Relaxed point defects in Zr3RhN (Cmcm)

Each is one defect in a periodic cell, named by the atoms that it adds and removes. Nearby atoms may have rearranged, and its site needn't be the most stable one. Unless it was free, the lattice is the bulk crystal's, which may come from another functional.

Cu in place of one Zr atom (CuN12Rh12Zr35), relaxed in r2SCAN:
60
Lattice="-9.8524 0 0 4.9262 5.7662 8.8997 0 23.0647 17.7994" pbc="T T T"
Rh -8.201 2.842 2.254
Rh -1.651 2.842 2.254
Zr -6.571 4.265 3.919
Zr -3.281 4.265 3.919
Zr 0 4.271 3.868
N -8.209 5.761 4.456
N -4.926 5.765 4.452
N -1.644 5.761 4.456
Zr -4.926 5.123 6.68
Zr -1.643 5.105 6.678
Zr 1.643 5.105 6.678
Zr -6.563 7.299 8.389
Zr -3.289 7.299 8.389
Zr 0 7.285 8.375
N -4.926 5.798 8.92
N -1.653 5.786 8.905
N 1.653 5.786 8.905
N 0 11.532 8.9
Cu -4.926 9.617 9.249
Zr -1.677 10.061 9.437
Zr 1.677 10.061 9.437
Rh 0 8.677 11.099
Zr -6.56 12.161 11.098
Zr -3.293 12.161 11.098
Zr 0 12.203 11.122
Rh -8.198 14.384 11.125
Rh -4.926 14.351 11.092
Rh -1.655 14.384 11.125
Zr -6.574 15.814 12.825
Zr -3.278 15.814 12.825
Zr 0 15.808 12.838
N -8.21 17.292 13.376
N -4.926 17.301 13.354
N -1.642 17.292 13.376
Zr -4.926 13.004 13.86
Zr -1.651 13.014 13.864
Zr 1.651 13.014 13.864
Rh 0 14.446 15.518
Rh -3.277 14.446 15.561
Rh 3.277 14.446 15.561
Zr -4.926 16.624 15.586
Zr -1.632 16.608 15.619
Zr 1.632 16.608 15.619
Zr 0 18.698 17.297
Zr -6.549 18.834 17.254
Zr -3.304 18.834 17.254
N -1.723 17.409 17.799
N 1.723 17.409 17.799
Zr -4.926 21.602 18.339
Zr -1.639 21.593 18.336
Zr 1.639 21.593 18.336
Zr 0 23.742 20.048
Zr -6.558 23.75 20.026
Zr -3.295 23.75 20.026
Zr -4.926 24.54 22.811
Zr -1.652 24.555 22.779
Zr 1.652 24.555 22.779
Rh -3.302 25.995 24.497
Rh 0 25.993 24.473
Rh 3.302 25.995 24.497

Cu in place of one Rh atom (CuN12Rh11Zr36), relaxed in r2SCAN:
60
Lattice="-9.8524 0 0 4.9262 5.7662 8.8997 0 23.0647 17.7994" pbc="T T T"
Rh -8.215 2.857 2.225
Rh -4.926 2.864 2.225
Rh -1.637 2.857 2.225
Zr -6.573 4.275 3.92
Zr -3.28 4.275 3.92
Zr 0 4.298 3.912
N -4.926 5.759 4.456
Zr -4.926 5.074 6.684
Zr -1.64 5.1 6.672
Zr 1.64 5.1 6.672
Zr -6.565 7.249 8.372
Zr -3.288 7.249 8.372
Zr 0 7.254 8.375
Zr -1.647 10.041 9.429
Zr 1.647 10.041 9.429
Zr -4.926 10.064 9.438
Zr -6.591 12.217 11.125
Zr -3.261 12.217 11.125
Zr 0 12.18 11.125
Rh -8.252 14.387 11.125
Cu -4.926 14.364 11.125
Rh -1.601 14.387 11.125
Zr -6.586 15.812 12.809
Zr -3.266 15.812 12.809
Zr 0 15.809 12.823
N -3.28 11.54 13.349
N 3.28 11.54 13.349
N -4.926 17.28 13.335
Zr -4.926 13.041 13.886
Zr -1.638 13.026 13.879
Zr 1.638 13.026 13.879
Rh -3.278 14.435 15.584
Rh 0 14.449 15.585
Rh 3.278 14.435 15.584
Zr -4.926 16.606 15.565
Zr -1.64 16.632 15.578
Zr 1.64 16.632 15.578
Zr -6.564 18.793 17.27
Zr -3.289 18.793 17.27
Zr 0 18.807 17.263
N -1.647 17.306 17.8
N 1.647 17.306 17.8
N 4.926 17.291 17.793
N 0 23.046 17.814
N -6.58 23.061 17.803
N -3.272 23.061 17.803
Zr -4.926 21.575 18.326
Zr -1.66 21.578 18.34
Zr 1.66 21.578 18.34
Zr -6.565 23.745 20.024
Zr -3.288 23.745 20.024
Zr 0 23.739 20.024
N -3.272 23.061 22.246
N 3.272 23.061 22.246
Zr -1.638 24.548 22.777
Zr 1.638 24.548 22.777
Zr -4.926 24.553 22.774
Rh -3.278 25.967 24.464
Rh 0 25.981 24.464
Rh 3.278 25.967 24.464

Cu in place of one N atom (CuN11Rh12Zr36), relaxed in r2SCAN:
60
Lattice="-9.8524 0 0 4.9262 5.7662 8.8997 0 23.0647 17.7994" pbc="T T T"
Rh -4.923 2.847 2.203
Zr -6.576 4.275 3.89
Zr -3.269 4.275 3.89
Zr 0.004 4.256 3.92
Zr -4.922 4.974 6.493
Zr -1.642 5.108 6.651
Zr 1.65 5.108 6.652
Rh -4.922 8.631 6.71
Zr -6.711 7.388 8.314
Zr -3.132 7.388 8.313
Zr 0.004 7.254 8.388
N -1.616 5.769 8.896
N 1.624 5.769 8.897
N 0.005 11.53 8.903
Zr -4.922 10.046 9.434
Zr -1.635 10.058 9.425
Zr 1.644 10.058 9.426
Rh -3.235 8.642 11.104
Rh 3.244 8.642 11.103
Zr -6.551 12.216 11.111
Zr -3.292 12.216 11.111
Zr 0.004 12.18 11.116
Rh -8.258 14.391 11.165
Rh -1.586 14.391 11.165
Zr -6.561 15.827 12.845
Zr -3.283 15.827 12.845
Zr 0.004 15.836 12.849
N -3.283 11.532 13.317
N 0.004 11.546 13.279
N 3.291 11.532 13.317
N -8.21 17.31 13.379
N -4.922 17.287 13.438
N -1.634 17.31 13.379
Zr -4.922 13.009 13.847
Zr -1.636 13.017 13.849
Zr 1.645 13.018 13.848
Rh -3.321 14.438 15.536
Rh 3.329 14.438 15.536
Zr -4.922 16.643 15.587
Zr -1.627 16.619 15.585
Zr 1.636 16.619 15.586
Rh -8.172 20.204 15.601
Rh -4.922 20.225 15.615
Rh -1.671 20.205 15.601
Zr -6.561 18.765 17.273
Zr -3.284 18.765 17.272
Zr 0.004 18.782 17.263
N -1.637 17.296 17.797
N 1.645 17.296 17.797
Cu 0.004 23.043 17.871
Zr -4.922 21.586 18.31
Zr -1.816 21.42 18.373
Zr 1.825 21.421 18.373
Rh 0.004 20.216 19.974
Zr -6.574 23.734 20.039
Zr -3.27 23.734 20.039
Zr 0.004 23.909 20.248
Zr -4.922 24.58 22.776
Zr -1.652 24.565 22.823
Zr 1.66 24.565 22.822

One Rh vacancy (N12Rh11Zr36), relaxed in r2SCAN:
59
Lattice="-9.8524 0 0 4.9262 5.7662 8.8997 0 23.0647 17.7994" pbc="T T T"
Rh -8.207 2.878 2.225
Rh -4.926 2.866 2.225
Rh -1.645 2.878 2.225
Zr -6.581 4.305 3.919
Zr -3.271 4.305 3.919
Zr 0 4.326 3.904
N -4.926 5.773 4.46
Zr -4.926 5.074 6.702
Zr -1.649 5.096 6.691
Zr 1.649 5.096 6.691
Rh -8.202 8.669 6.724
Rh -1.651 8.669 6.724
Zr -6.564 7.241 8.383
Zr -3.289 7.241 8.383
Zr 0 7.251 8.395
Zr -4.926 10.092 9.445
Zr -1.655 10.071 9.43
Zr 1.655 10.071 9.43
Zr 0 12.187 11.125
Zr -6.555 12.304 11.125
Zr -3.298 12.304 11.125
Rh -8.273 14.39 11.125
Rh -1.579 14.39 11.125
Zr -6.564 15.794 12.756
Zr -3.288 15.794 12.756
Zr 0 15.812 12.826
N -3.28 11.556 13.365
N 3.28 11.556 13.365
Zr -1.639 13.041 13.883
Zr 1.639 13.041 13.883
Zr -4.926 13.019 13.954
Zr -4.926 16.607 15.547
Rh 0 14.458 15.599
Zr -1.649 16.628 15.558
Zr 1.649 16.628 15.558
Zr 0 18.785 17.195
Zr -6.565 18.808 17.266
Zr -3.288 18.808 17.266
N -4.926 17.305 17.789
N -1.646 17.322 17.784
N 1.646 17.322 17.784
N -6.597 23.048 17.814
N -3.255 23.048 17.814
N 0 23.04 17.832
Zr -4.926 21.578 18.323
Zr -1.638 21.561 18.393
Zr 1.638 21.561 18.393
Zr -6.564 23.741 20.024
Zr -3.288 23.741 20.024
Zr 0 23.774 20.024
N -3.255 23.048 22.235
N 0 23.04 22.217
N 3.255 23.048 22.235
Zr -4.926 24.549 22.754
Zr -1.638 24.54 22.766
Zr 1.638 24.54 22.766
Rh -3.276 25.968 24.425
Rh 3.276 25.968 24.425
Rh 0 25.99 24.45
